Relaxed point defects in Ge4SeS3 (P-1)

Each is one defect in a periodic cell, named by the atoms that it adds and removes. Nearby atoms may have rearranged, and its site needn't be the most stable one. Unless it was free, the lattice is the bulk crystal's, which may come from another functional.

Co in place of one Ge atom (CoGe31S24Se8, charge +3, atomic moments summing to 3.5 μB), loosely relaxed in r2SCAN+rVV10:
64
Lattice="-11.5448 -0.063 -0.0002 -3.5137 2.8246 -10.6598 -3.4232 -11.3331 -0.0014" pbc="T T T"
Ge -6.833 -7.472 -9.522
Ge -15.974 -4.642 -9.466
Ge -13.768 -1.727 -9.467
Ge -12.616 -7.475 -9.426
Ge -11.449 1.028 -9.354
S -6.798 -5.058 -9.292
Ge -10.222 -4.742 -9.283
Ge -7.893 -1.916 -9.293
Ge -5.64 0.974 -9.327
S -9.188 -7.946 -9.071
S -14.975 -7.905 -9.044
S -12.616 -5.087 -9.023
S -10.262 -2.328 -8.989
S -4.552 -2.183 -9.049
S -7.986 0.489 -8.961
S -13.826 0.667 -8.989
S -15.527 -5.046 -7.058
Co -7.408 -4.936 -7.143
Se -12.121 -7.928 -6.957
Se -6.404 -7.575 -6.974
S -9.679 -5.2 -6.964
Se -13.228 -2.2 -6.993
S -10.893 0.54 -7.004
S -5.133 0.574 -6.968
Se -7.369 -2.485 -6.843
Ge -9.631 -7.551 -6.696
Ge -15.429 -7.405 -6.69
Ge -13.168 -4.706 -6.682
Ge -4.946 -1.855 -6.658
Ge -10.751 -1.838 -6.675
Ge -8.56 0.91 -6.643
Ge -2.842 1.107 -6.62
Ge -15.73 -9.496 -4.002
Ge -9.948 -9.507 -3.997
Ge -13.499 -6.744 -3.985
Ge -11.079 -3.857 -3.997
Ge -8.848 -1.134 -4.004
Ge -3.111 -1.045 -3.98
Ge -7.75 -6.716 -3.946
Ge -5.353 -3.77 -3.937
S -13.38 -9.125 -3.666
S -7.608 -9.106 -3.662
Se -11.013 -6.358 -3.671
Se -5.251 -6.297 -3.715
S -2.979 -3.421 -3.665
Se -12.173 -0.681 -3.737
Se -6.386 -0.684 -3.664
S -8.729 -3.501 -3.62
S -4.699 -9.13 -1.652
S -9.325 -0.663 -1.651
S -10.466 -9.167 -1.631
S -13.92 -6.309 -1.643
S -8.136 -6.325 -1.579
S -11.629 -3.501 -1.643
S -5.827 -3.504 -1.566
S -3.53 -0.632 -1.622
Ge -12.832 -9.595 -1.316
Ge -7.065 -9.552 -1.289
Ge -2.467 -3.842 -1.308
Ge -11.676 -1.108 -1.258
Ge -10.483 -6.788 -1.184
Ge -4.729 -6.725 -1.215
Ge -8.208 -3.919 -1.247
Ge -5.868 -1.114 -1.172

Co in place of one Ge atom (CoGe31S24Se8, charge -1, atomic moments summing to 2 μB), loosely relaxed in r2SCAN+rVV10:
64
Lattice="-11.5448 -0.063 -0.0002 -3.5137 2.8246 -10.6598 -3.4232 -11.3331 -0.0014" pbc="T T T"
Co -7.162 -7.174 -10.146
Ge -12.473 -7.529 -9.368
Ge -16.122 -4.621 -9.445
Ge -13.718 -1.87 -9.402
Ge -7.975 -1.794 -9.403
Ge -5.722 1.163 -9.436
Ge -10.227 -4.672 -9.334
Ge -11.334 0.94 -9.318
S -9.298 -7.832 -9.21
S -6.906 -4.924 -9.248
S -14.835 -7.978 -9.094
S -4.563 -2.147 -9.089
S -13.731 0.502 -9.085
S -8.084 0.613 -9.055
S -12.603 -5.107 -9.029
S -10.348 -2.248 -9.03
Se -6.349 -7.798 -7.694
S -15.554 -5.108 -7.095
S -5.163 0.682 -7.093
S -9.682 -5.107 -7.02
Se -12.065 -7.905 -6.873
Ge -7.285 -4.779 -6.882
Se -13.266 -2.259 -6.9
Se -7.471 -2.192 -6.927
S -10.902 0.542 -6.94
Ge -15.565 -7.517 -6.834
Ge -9.499 -7.524 -6.834
Ge -2.816 1.193 -6.829
Ge -13.196 -4.799 -6.696
Ge -10.764 -1.858 -6.665
Ge -4.992 -1.709 -6.739
Ge -8.519 0.916 -6.68
Ge -5.32 -3.86 -3.973
Ge -8.843 -1.136 -3.972
Ge -9.962 -9.494 -3.89
Ge -13.485 -6.815 -3.916
Ge -7.714 -6.773 -3.936
Ge -11.133 -3.823 -3.868
Ge -3.056 -1.057 -3.933
Ge -15.693 -9.554 -3.816
Se -11.001 -6.354 -3.679
Se -5.204 -6.388 -3.712
Se -6.352 -0.688 -3.722
S -7.586 -9.156 -3.592
S -8.744 -3.528 -3.64
S -2.954 -3.462 -3.628
S -13.35 -9.196 -3.475
Se -12.126 -0.718 -3.523
S -8.14 -6.365 -1.575
S -13.896 -6.334 -1.566
S -5.836 -3.536 -1.61
S -9.186 -0.766 -1.576
S -3.533 -0.68 -1.572
S -10.49 -9.217 -1.514
S -11.59 -3.469 -1.481
S -4.692 -9.143 -1.436
Ge -8.217 -3.962 -1.281
Ge -7.104 -9.613 -1.189
Ge -10.531 -6.803 -1.176
Ge -2.439 -3.852 -1.236
Ge -5.897 -1.135 -1.223
Ge -12.854 -9.745 -1.113
Ge -4.716 -6.706 -1.144
Ge -11.517 -1.038 -1.006

Co in place of one Ge atom (CoGe31S24Se8, charge -3), relaxed in r2SCAN+rVV10:
64
Lattice="-11.5448 -0.063 -0.0002 -3.5137 2.8246 -10.6598 -3.4232 -11.3331 -0.0014" pbc="T T T"
Co -7.176 -7.133 -10.31
Ge -16.142 -4.582 -9.531
Ge -13.752 -1.882 -9.459
Ge -5.796 1.175 -9.476
Ge -12.398 -7.554 -9.361
Ge -7.987 -1.79 -9.394
Ge -10.209 -4.676 -9.334
Ge -11.336 0.919 -9.332
S -9.351 -7.794 -9.203
S -6.938 -4.879 -9.25
S -14.81 -8.004 -9.111
S -4.588 -2.093 -9.091
S -13.746 0.487 -9.107
S -12.575 -5.139 -9.021
S -10.349 -2.258 -9.004
S -8.166 0.622 -9.026
Se -6.413 -7.756 -7.946
S -15.549 -5.126 -7.154
S -5.166 0.709 -7.117
S -9.677 -5.097 -7.015
Se -12.095 -7.921 -6.857
Ge -15.645 -7.523 -6.926
Ge -7.276 -4.764 -6.887
Se -13.292 -2.273 -6.92
Se -7.485 -2.176 -6.902
S -10.946 0.524 -6.92
Ge -2.833 1.271 -6.902
Ge -9.508 -7.521 -6.825
Ge -13.209 -4.814 -6.69
Ge -5 -1.675 -6.733
Ge -10.8 -1.873 -6.634
Ge -8.567 0.892 -6.647
Ge -7.65 -6.724 -3.97
Ge -9.886 -9.49 -3.911
Ge -13.444 -6.974 -3.916
Ge -5.308 -3.801 -3.938
Ge -3.034 -1.019 -3.9
Ge -15.643 -9.597 -3.798
Se -10.939 -6.528 -3.773
Se -5.153 -6.342 -3.75
Ge -11.172 -3.961 -3.817
Ge -8.992 -1.053 -3.77
Se -6.42 -0.722 -3.758
S -7.446 -9.117 -3.725
S -8.788 -3.507 -3.63
S -2.957 -3.427 -3.614
S -13.346 -9.271 -3.332
Se -12.163 -0.718 -3.347
S -10.158 -9.268 -1.6
S -13.905 -6.396 -1.574
S -8.085 -6.339 -1.614
S -5.875 -3.493 -1.6
S -3.631 -0.597 -1.577
S -11.567 -3.788 -1.529
S -4.696 -9.121 -1.403
S -9.235 -0.786 -1.401
Ge -7.242 -9.517 -1.307
Ge -10.446 -6.955 -1.273
Ge -8.262 -3.938 -1.311
Ge -6.004 -1.063 -1.283
Ge -4.713 -6.695 -1.199
Ge -2.326 -3.924 -1.244
Ge -13.144 -9.78 -0.684
Ge -11.624 -0.781 -0.619

Co in place of one Ge atom (CoGe31S24Se8, charge -2, atomic moments summing to 1.3 μB), relaxed in r2SCAN+rVV10:
64
Lattice="-11.5448 -0.063 -0.0002 -3.5137 2.8246 -10.6598 -3.4232 -11.3331 -0.0014" pbc="T T T"
Co -7.214 -7.259 -10.251
Ge -16.127 -4.617 -9.487
Ge -12.468 -7.533 -9.367
Ge -13.746 -1.872 -9.433
Ge -7.997 -1.778 -9.388
Ge -5.769 1.175 -9.422
S -6.917 -4.954 -9.264
Ge -10.231 -4.676 -9.334
Ge -11.379 0.94 -9.33
S -9.36 -7.817 -9.165
S -14.873 -7.98 -9.106
S -4.587 -2.139 -9.095
S -13.771 0.499 -9.087
S -12.6 -5.113 -9.029
S -10.362 -2.258 -9.026
S -8.13 0.627 -9.038
Se -6.398 -7.816 -7.713
S -15.56 -5.121 -7.116
S -5.177 0.686 -7.081
S -9.677 -5.104 -7.022
Se -12.125 -7.912 -6.864
Ge -7.275 -4.805 -6.892
Se -13.284 -2.273 -6.915
Se -7.481 -2.223 -6.93
S -10.945 0.528 -6.947
Ge -15.602 -7.528 -6.837
Ge -9.543 -7.523 -6.795
Ge -2.832 1.184 -6.808
Ge -13.209 -4.811 -6.688
Ge -10.794 -1.866 -6.658
Ge -5.005 -1.706 -6.74
Ge -8.569 0.903 -6.657
Ge -7.642 -6.735 -3.994
Ge -5.312 -3.825 -3.973
Ge -9.92 -9.45 -3.893
Ge -13.46 -6.914 -3.896
Ge -8.902 -1.08 -3.893
Ge -3.058 -1.032 -3.924
Ge -15.654 -9.536 -3.829
Ge -11.162 -3.859 -3.836
S -7.486 -9.126 -3.728
Se -10.971 -6.402 -3.7
Se -5.153 -6.347 -3.73
Se -6.388 -0.683 -3.746
S -8.776 -3.498 -3.641
S -2.961 -3.433 -3.626
Se -12.135 -0.703 -3.481
S -13.362 -9.233 -3.306
S -10.223 -9.24 -1.57
S -13.88 -6.341 -1.557
S -8.055 -6.341 -1.626
S -5.853 -3.502 -1.618
S -3.584 -0.611 -1.586
S -4.746 -9.129 -1.458
S -11.616 -3.532 -1.484
S -9.213 -0.814 -1.478
Ge -7.213 -9.514 -1.323
Ge -8.226 -3.959 -1.306
Ge -5.938 -1.087 -1.266
Ge -10.419 -6.925 -1.232
Ge -4.702 -6.707 -1.153
Ge -2.425 -3.871 -1.238
Ge -11.507 -0.979 -0.944
Ge -13.082 -9.848 -0.736

Co in place of one Ge atom (CoGe31S24Se8, atomic moments summing to 2.8 μB), loosely relaxed in r2SCAN+rVV10:
64
Lattice="-11.5448 -0.063 -0.0002 -3.5137 2.8246 -10.6598 -3.4232 -11.3331 -0.0014" pbc="T T T"
Co -7.317 -7.022 -9.81
Ge -12.515 -7.509 -9.369
Ge -16.086 -4.599 -9.435
Ge -13.717 -1.856 -9.401
Ge -7.994 -1.786 -9.395
Ge -5.736 1.112 -9.421
Ge -10.251 -4.648 -9.327
Ge -11.353 0.96 -9.322
S -9.382 -7.842 -9.162
S -6.919 -4.83 -9.18
S -14.878 -7.951 -9.106
S -4.564 -2.139 -9.087
S -13.751 0.524 -9.1
S -12.622 -5.086 -9.027
S -10.365 -2.234 -9.03
S -8.091 0.617 -9.046
Se -6.377 -7.785 -7.628
S -15.557 -5.097 -7.077
S -5.159 0.674 -7.072
S -9.715 -5.085 -6.993
Se -12.117 -7.873 -6.866
Se -13.278 -2.234 -6.901
Se -7.493 -2.16 -6.906
S -10.912 0.557 -6.944
Ge -15.546 -7.494 -6.832
Ge -9.575 -7.496 -6.774
Ge -7.33 -4.724 -6.8
Ge -2.818 1.157 -6.828
Ge -13.195 -4.767 -6.681
Ge -10.776 -1.841 -6.664
Ge -4.997 -1.724 -6.723
Ge -8.541 0.941 -6.669
Ge -5.311 -3.875 -3.971
Ge -8.832 -1.14 -3.973
Ge -3.063 -1.075 -3.952
Ge -9.899 -9.538 -3.938
Ge -13.463 -6.812 -3.943
Ge -7.691 -6.787 -3.938
Ge -11.098 -3.858 -3.921
Ge -15.649 -9.582 -3.828
Se -10.977 -6.382 -3.698
Se -5.187 -6.412 -3.725
Se -6.334 -0.723 -3.719
S -13.302 -9.205 -3.554
S -7.528 -9.176 -3.609
S -8.721 -3.535 -3.645
S -2.947 -3.476 -3.644
Se -12.112 -0.759 -3.614
S -10.427 -9.226 -1.56
S -13.888 -6.353 -1.58
S -8.121 -6.378 -1.582
S -5.821 -3.555 -1.606
S -9.213 -0.755 -1.584
S -3.508 -0.7 -1.577
S -11.583 -3.529 -1.533
S -4.622 -9.188 -1.398
Ge -8.204 -3.967 -1.284
Ge -2.444 -3.878 -1.262
Ge -12.765 -9.697 -1.21
Ge -7.073 -9.638 -1.217
Ge -10.494 -6.81 -1.2
Ge -4.704 -6.713 -1.182
Ge -5.879 -1.152 -1.216
Ge -11.566 -1.156 -1.125

Co in place of one Ge atom (CoGe31S24Se8, charge +2, atomic moments summing to 2.7 μB), loosely relaxed in r2SCAN+rVV10:
64
Lattice="-11.5448 -0.063 -0.0002 -3.5137 2.8246 -10.6598 -3.4232 -11.3331 -0.0014" pbc="T T T"
Ge -6.827 -7.477 -9.514
Ge -12.62 -7.467 -9.432
Ge -15.951 -4.645 -9.437
Ge -13.776 -1.718 -9.439
S -6.778 -5.065 -9.278
Ge -10.224 -4.735 -9.291
Ge -7.897 -1.927 -9.288
Ge -11.464 1.047 -9.347
Ge -5.633 0.966 -9.31
S -9.184 -7.956 -9.074
S -14.979 -7.884 -9.035
S -12.614 -5.079 -9.012
S -10.267 -2.327 -8.989
S -4.555 -2.182 -9.027
S -7.982 0.472 -8.963
S -13.83 0.679 -8.954
Co -7.416 -4.954 -7.145
Se -12.116 -7.939 -6.971
Se -6.4 -7.545 -6.958
S -9.685 -5.205 -6.973
S -15.503 -5.044 -7.029
Se -13.216 -2.196 -6.969
S -10.891 0.543 -7.007
S -5.141 0.575 -6.952
Se -7.373 -2.504 -6.843
Ge -9.628 -7.556 -6.698
Ge -15.419 -7.405 -6.668
Ge -13.141 -4.701 -6.66
Ge -10.738 -1.833 -6.665
Ge -4.956 -1.864 -6.628
Ge -8.557 0.901 -6.641
Ge -2.86 1.127 -6.577
Ge -15.715 -9.504 -3.978
Ge -9.945 -9.513 -3.999
Ge -13.472 -6.753 -3.963
Ge -7.72 -6.719 -3.952
Ge -11.077 -3.861 -3.968
Ge -5.334 -3.795 -3.963
Ge -8.85 -1.143 -3.991
Ge -3.077 -1.049 -3.998
S -7.599 -9.112 -3.657
Se -5.214 -6.322 -3.703
Se -12.147 -0.69 -3.686
Se -6.386 -0.692 -3.675
S -13.362 -9.14 -3.632
Se -10.986 -6.363 -3.65
S -8.735 -3.507 -3.594
S -2.963 -3.434 -3.644
S -10.451 -9.179 -1.625
S -4.688 -9.14 -1.622
S -13.903 -6.32 -1.621
S -8.115 -6.336 -1.577
S -11.615 -3.519 -1.615
S -5.817 -3.512 -1.581
S -9.305 -0.671 -1.635
S -3.527 -0.633 -1.63
Ge -12.815 -9.605 -1.293
Ge -7.062 -9.565 -1.291
Ge -2.456 -3.856 -1.295
Ge -10.463 -6.799 -1.171
Ge -4.715 -6.735 -1.221
Ge -8.185 -3.928 -1.236
Ge -11.655 -1.129 -1.225
Ge -5.862 -1.119 -1.2

Co in place of one Ge atom (CoGe31S24Se8, charge +1, atomic moments summing to 2.1 μB), relaxed in HSE06:
64
Lattice="-11.5448 -0.063 -0.0002 -3.5137 2.8246 -10.6598 -3.4232 -11.3331 -0.0014" pbc="T T T"
Co -7.336 -7.024 -9.759
Ge -16.076 -4.61 -9.426
Ge -13.729 -1.85 -9.392
Ge -8.02 -1.757 -9.389
Ge -5.756 1.094 -9.429
Ge -12.537 -7.494 -9.346
Ge -10.274 -4.632 -9.327
Ge -11.365 0.963 -9.325
S -6.918 -4.809 -9.162
S -14.9 -7.951 -9.112
S -9.422 -7.861 -9.134
S -4.566 -2.154 -9.085
S -13.761 0.538 -9.116
S -12.634 -5.078 -9.029
S -10.378 -2.227 -9.024
S -8.11 0.647 -9.032
Se -6.391 -7.798 -7.525
S -15.564 -5.098 -7.08
S -5.151 0.651 -7.088
S -9.706 -5.084 -6.998
S -10.919 0.577 -6.953
Se -12.13 -7.864 -6.855
Se -13.296 -2.223 -6.912
Se -7.501 -2.163 -6.911
Ge -15.534 -7.494 -6.833
Ge -9.596 -7.477 -6.762
Ge -7.332 -4.709 -6.787
Ge -2.817 1.116 -6.837
Ge -13.203 -4.764 -6.679
Ge -10.788 -1.818 -6.656
Ge -4.998 -1.734 -6.736
Ge -8.554 0.942 -6.662
Ge -5.312 -3.882 -3.958
Ge -8.815 -1.143 -3.978
Ge -9.872 -9.537 -3.936
Ge -13.456 -6.815 -3.947
Ge -7.671 -6.798 -3.918
Ge -11.083 -3.856 -3.933
Ge -3.072 -1.086 -3.948
Ge -15.653 -9.576 -3.849
Se -10.964 -6.383 -3.703
Se -5.183 -6.406 -3.686
Se -12.106 -0.758 -3.651
Se -6.317 -0.722 -3.703
S -13.301 -9.215 -3.58
S -7.513 -9.177 -3.587
S -8.711 -3.532 -3.63
S -2.955 -3.48 -3.645
S -10.401 -9.218 -1.571
S -13.871 -6.366 -1.586
S -8.113 -6.365 -1.585
S -5.817 -3.557 -1.603
S -11.577 -3.546 -1.561
S -9.206 -0.74 -1.61
S -3.502 -0.706 -1.578
S -4.61 -9.209 -1.405
Ge -12.742 -9.682 -1.267
Ge -8.201 -3.956 -1.286
Ge -2.431 -3.891 -1.28
Ge -7.054 -9.645 -1.211
Ge -10.48 -6.806 -1.235
Ge -4.675 -6.733 -1.159
Ge -11.559 -1.176 -1.195
Ge -5.872 -1.158 -1.223

Co in place of one Ge atom (CoGe31S24Se8, atomic moments summing to 2.8 μB), relaxed in HSE06:
64
Lattice="-11.5448 -0.063 -0.0002 -3.5137 2.8246 -10.6598 -3.4232 -11.3331 -0.0014" pbc="T T T"
Co -7.312 -7.03 -9.767
Ge -12.542 -7.496 -9.374
Ge -16.082 -4.596 -9.422
Ge -13.727 -1.845 -9.39
Ge -8 -1.761 -9.381
Ge -5.741 1.106 -9.414
Ge -10.259 -4.636 -9.335
Ge -11.37 0.97 -9.328
S -6.913 -4.806 -9.165
S -14.902 -7.948 -9.1
S -9.41 -7.857 -9.15
S -4.57 -2.141 -9.069
S -13.76 0.538 -9.095
S -12.627 -5.073 -9.035
S -10.366 -2.227 -9.034
S -8.101 0.644 -9.046
Se -6.39 -7.779 -7.526
S -15.556 -5.094 -7.079
S -5.16 0.68 -7.078
S -9.717 -5.078 -7.016
S -10.911 0.559 -6.966
Se -12.134 -7.862 -6.889
Se -13.28 -2.231 -6.906
Se -7.503 -2.153 -6.907
Ge -15.54 -7.489 -6.824
Ge -9.598 -7.483 -6.769
Ge -7.336 -4.713 -6.79
Ge -2.816 1.145 -6.823
Ge -13.194 -4.762 -6.697
Ge -10.778 -1.832 -6.674
Ge -5.003 -1.709 -6.717
Ge -8.552 0.948 -6.679
Ge -5.306 -3.881 -3.962
Ge -8.816 -1.156 -3.992
Ge -3.063 -1.091 -3.951
Ge -9.887 -9.545 -3.934
Ge -13.456 -6.816 -3.95
Ge -7.681 -6.798 -3.922
Ge -11.088 -3.863 -3.925
Ge -15.651 -9.577 -3.829
Se -10.968 -6.388 -3.703
Se -5.178 -6.414 -3.701
Se -6.321 -0.731 -3.72
S -13.303 -9.21 -3.557
S -7.527 -9.181 -3.577
S -8.716 -3.543 -3.638
S -2.947 -3.485 -3.633
Se -12.105 -0.759 -3.629
S -10.424 -9.239 -1.567
S -13.874 -6.361 -1.589
S -8.115 -6.376 -1.582
S -5.816 -3.562 -1.608
S -9.199 -0.762 -1.617
S -3.503 -0.709 -1.581
S -11.575 -3.537 -1.55
S -4.629 -9.189 -1.408
Ge -8.199 -3.969 -1.285
Ge -2.434 -3.891 -1.27
Ge -12.756 -9.708 -1.24
Ge -7.068 -9.651 -1.2
Ge -10.484 -6.819 -1.219
Ge -4.687 -6.719 -1.178
Ge -11.552 -1.168 -1.174
Ge -5.873 -1.16 -1.228

Co in place of one Ge atom (CoGe31S24Se8, charge -1, atomic moments summing to 2 μB), relaxed in HSE06:
64
Lattice="-11.5448 -0.063 -0.0002 -3.5137 2.8246 -10.6598 -3.4232 -11.3331 -0.0014" pbc="T T T"
Co -7.173 -7.16 -10.122
Ge -12.492 -7.529 -9.361
Ge -16.125 -4.612 -9.435
Ge -13.725 -1.86 -9.385
Ge -7.98 -1.778 -9.374
Ge -5.734 1.154 -9.427
Ge -10.229 -4.67 -9.335
Ge -11.35 0.952 -9.318
S -9.324 -7.843 -9.195
S -6.906 -4.895 -9.227
S -14.855 -7.977 -9.081
S -4.567 -2.142 -9.072
S -13.738 0.513 -9.078
S -8.099 0.631 -9.056
S -12.603 -5.104 -9.034
S -10.347 -2.252 -9.035
Se -6.357 -7.798 -7.635
S -15.558 -5.11 -7.101
S -5.162 0.7 -7.098
S -9.675 -5.108 -7.041
S -10.9 0.533 -6.962
Se -12.074 -7.891 -6.888
Ge -7.281 -4.777 -6.877
Se -13.268 -2.263 -6.906
Se -7.481 -2.187 -6.917
Ge -15.571 -7.518 -6.816
Ge -9.514 -7.521 -6.841
Ge -2.814 1.193 -6.818
Ge -13.2 -4.8 -6.709
Ge -10.765 -1.857 -6.685
Ge -4.997 -1.686 -6.734
Ge -8.531 0.923 -6.695
Ge -5.307 -3.862 -3.962
Ge -8.83 -1.147 -3.988
Ge -9.954 -9.507 -3.894
Ge -13.482 -6.813 -3.918
Ge -7.711 -6.771 -3.92
Ge -11.12 -3.825 -3.871
Ge -3.058 -1.072 -3.931
Ge -15.694 -9.546 -3.834
Se -10.994 -6.355 -3.667
Se -5.199 -6.388 -3.696
Se -6.342 -0.701 -3.715
S -7.589 -9.153 -3.562
S -8.738 -3.532 -3.622
S -2.945 -3.468 -3.612
S -13.353 -9.193 -3.476
Se -12.121 -0.718 -3.543
S -8.135 -6.364 -1.574
S -13.888 -6.336 -1.572
S -5.83 -3.542 -1.611
S -9.184 -0.771 -1.604
S -3.527 -0.688 -1.574
S -10.483 -9.225 -1.522
S -4.69 -9.145 -1.464
S -11.587 -3.478 -1.494
Ge -8.21 -3.961 -1.274
Ge -12.823 -9.744 -1.15
Ge -7.088 -9.62 -1.186
Ge -10.517 -6.808 -1.182
Ge -4.708 -6.71 -1.156
Ge -2.441 -3.861 -1.237
Ge -5.893 -1.142 -1.224
Ge -11.519 -1.084 -1.073

Co in place of one Ge atom (CoGe31S24Se8, charge -2, atomic moments summing to 2.6 μB), relaxed in HSE06:
64
Lattice="-11.5448 -0.063 -0.0002 -3.5137 2.8246 -10.6598 -3.4232 -11.3331 -0.0014" pbc="T T T"
Co -7.148 -7.159 -10.165
Ge -16.114 -4.616 -9.451
Ge -12.516 -7.513 -9.391
Ge -13.742 -1.84 -9.441
Ge -7.966 -1.777 -9.394
Ge -5.728 1.159 -9.44
Ge -10.225 -4.668 -9.344
Ge -11.374 0.973 -9.336
S -9.295 -7.834 -9.198
S -6.9 -4.92 -9.236
S -14.882 -7.955 -9.079
S -4.576 -2.142 -9.076
S -13.76 0.539 -9.08
S -8.093 0.633 -9.059
S -12.599 -5.096 -9.025
S -10.336 -2.252 -9.033
Se -6.35 -7.803 -7.484
S -15.553 -5.102 -7.1
S -5.157 0.698 -7.096
S -9.663 -5.108 -7.048
S -10.908 0.541 -6.975
Se -12.08 -7.894 -6.915
Ge -7.27 -4.777 -6.886
Se -13.268 -2.249 -6.929
Se -7.474 -2.19 -6.926
Ge -15.542 -7.506 -6.775
Ge -9.515 -7.525 -6.843
Ge -2.809 1.158 -6.771
Ge -13.199 -4.781 -6.697
Ge -10.772 -1.85 -6.687
Ge -4.993 -1.685 -6.731
Ge -8.534 0.925 -6.705
Ge -7.685 -6.742 -3.991
Ge -5.297 -3.798 -3.968
Ge -9.964 -9.474 -3.877
Ge -13.458 -6.927 -3.889
Ge -8.872 -1.137 -3.929
Ge -3.016 -1.059 -3.889
Ge -15.705 -9.567 -3.849
Se -5.18 -6.33 -3.757
Ge -11.16 -3.911 -3.825
S -7.559 -9.132 -3.689
Se -10.957 -6.465 -3.724
Se -6.368 -0.7 -3.738
S -8.761 -3.532 -3.624
S -2.938 -3.454 -3.601
S -13.391 -9.279 -3.358
Se -12.112 -0.695 -3.394
S -13.907 -6.395 -1.577
S -8.086 -6.359 -1.63
S -5.836 -3.507 -1.623
S -3.577 -0.613 -1.576
S -10.319 -9.24 -1.544
S -4.802 -9.064 -1.529
S -11.569 -3.666 -1.511
S -9.14 -0.812 -1.508
Ge -7.211 -9.515 -1.305
Ge -8.21 -3.966 -1.304
Ge -5.924 -1.095 -1.261
Ge -10.462 -6.884 -1.246
Ge -4.754 -6.667 -1.238
Ge -2.351 -3.922 -1.243
Ge -13.004 -9.868 -0.976
Ge -11.43 -0.878 -0.875

Co in place of one Ge atom (CoGe31S24Se8, charge -3), relaxed in HSE06:
64
Lattice="-11.5448 -0.063 -0.0002 -3.5137 2.8246 -10.6598 -3.4232 -11.3331 -0.0014" pbc="T T T"
Co -7.18 -7.121 -10.297
Ge -16.152 -4.558 -9.53
Ge -5.816 1.17 -9.474
Ge -12.422 -7.549 -9.362
Ge -13.761 -1.875 -9.449
Ge -7.991 -1.773 -9.377
S -6.949 -4.865 -9.261
Ge -10.212 -4.673 -9.342
Ge -11.342 0.924 -9.348
S -9.373 -7.799 -9.205
S -14.825 -8.002 -9.12
S -4.597 -2.08 -9.078
S -13.745 0.5 -9.11
S -12.574 -5.131 -9.021
S -10.349 -2.263 -9.003
S -8.185 0.636 -9.021
Se -6.422 -7.751 -7.94
S -15.56 -5.121 -7.172
S -5.176 0.731 -7.124
S -9.668 -5.098 -7.042
Se -12.103 -7.911 -6.876
Ge -15.661 -7.518 -6.941
Ge -7.275 -4.757 -6.911
Se -13.296 -2.273 -6.932
Se -7.492 -2.168 -6.91
S -10.944 0.52 -6.948
Ge -2.842 1.282 -6.915
Ge -9.523 -7.518 -6.846
Ge -13.218 -4.811 -6.703
Ge -10.803 -1.865 -6.65
Ge -5.009 -1.65 -6.734
Ge -8.576 0.901 -6.656
Ge -9.851 -9.496 -3.896
Ge -13.436 -6.995 -3.9
Ge -7.641 -6.735 -3.946
Ge -5.307 -3.8 -3.925
Ge -3.024 -1.031 -3.872
Ge -15.654 -9.585 -3.797
Se -10.924 -6.547 -3.779
Ge -11.166 -3.983 -3.812
S -7.424 -9.121 -3.704
Se -5.148 -6.335 -3.722
Ge -8.988 -1.064 -3.747
Se -6.42 -0.731 -3.746
S -8.793 -3.506 -3.608
S -2.956 -3.434 -3.592
S -13.359 -9.294 -3.319
Se -12.149 -0.703 -3.328
S -10.114 -9.286 -1.594
S -13.898 -6.412 -1.574
S -8.075 -6.339 -1.615
S -5.884 -3.489 -1.601
S -3.631 -0.595 -1.565
S -11.551 -3.829 -1.534
S -4.705 -9.113 -1.426
S -9.224 -0.797 -1.383
Ge -7.235 -9.513 -1.293
Ge -10.427 -6.968 -1.293
Ge -8.263 -3.944 -1.306
Ge -5.996 -1.062 -1.283
Ge -4.707 -6.699 -1.188
Ge -2.31 -3.945 -1.245
Ge -13.14 -9.803 -0.711
Ge -11.593 -0.772 -0.654

Rh in place of one Ge atom (Ge31RhS24Se8, charge +1), loosely relaxed in r2SCAN+rVV10:
64
Lattice="-11.5448 -0.063 -0.0002 -3.5137 2.8246 -10.6598 -3.4232 -11.3331 -0.0014" pbc="T T T"
Rh -7.039 -7.235 -10.226
Ge -12.484 -7.475 -9.394
Ge -16.095 -4.644 -9.439
Ge -13.715 -1.894 -9.409
Ge -7.995 -1.774 -9.446
Ge -5.665 1.106 -9.439
S -9.194 -7.807 -9.287
S -6.94 -5.017 -9.289
Ge -10.259 -4.627 -9.342
Ge -11.312 0.935 -9.324
S -14.824 -7.956 -9.141
S -4.568 -2.191 -9.088
S -13.724 0.496 -9.134
S -8.026 0.634 -9.08
S -12.63 -5.073 -9.026
S -10.363 -2.208 -9.042
Se -6.349 -7.8 -7.8
S -15.568 -5.092 -7.095
S -5.131 0.66 -7.105
S -9.717 -5.085 -7.014
Se -7.446 -2.261 -6.982
Se -12.007 -7.897 -6.916
Ge -15.554 -7.504 -6.911
Se -13.261 -2.23 -6.901
S -10.868 0.584 -6.945
Ge -2.783 1.167 -6.91
Ge -9.47 -7.477 -6.833
Ge -7.326 -4.821 -6.846
Ge -13.195 -4.77 -6.678
Ge -10.75 -1.827 -6.675
Ge -4.971 -1.756 -6.735
Ge -8.476 0.921 -6.705
Ge -5.338 -3.875 -3.959
Ge -8.827 -1.154 -4.002
Ge -9.999 -9.52 -3.86
Ge -13.504 -6.802 -3.879
Ge -7.754 -6.788 -3.899
Ge -11.13 -3.793 -3.874
Ge -3.081 -1.038 -3.918
Ge -15.679 -9.558 -3.817
Se -5.242 -6.41 -3.672
Se -6.348 -0.71 -3.698
Se -11.029 -6.324 -3.634
S -8.74 -3.533 -3.629
S -2.966 -3.446 -3.628
S -7.634 -9.166 -3.527
Se -12.132 -0.699 -3.478
S -13.379 -9.184 -3.361
S -13.908 -6.282 -1.557
S -5.839 -3.554 -1.597
S -9.191 -0.783 -1.564
S -3.525 -0.698 -1.557
S -8.169 -6.38 -1.546
S -11.618 -3.397 -1.453
S -10.574 -9.23 -1.45
S -4.675 -9.147 -1.44
Ge -8.227 -3.974 -1.262
Ge -2.485 -3.8 -1.244
Ge -5.884 -1.159 -1.194
Ge -12.883 -9.819 -1.074
Ge -7.116 -9.64 -1.135
Ge -10.56 -6.792 -1.137
Ge -4.724 -6.665 -1.127
Ge -11.487 -1.027 -1.038
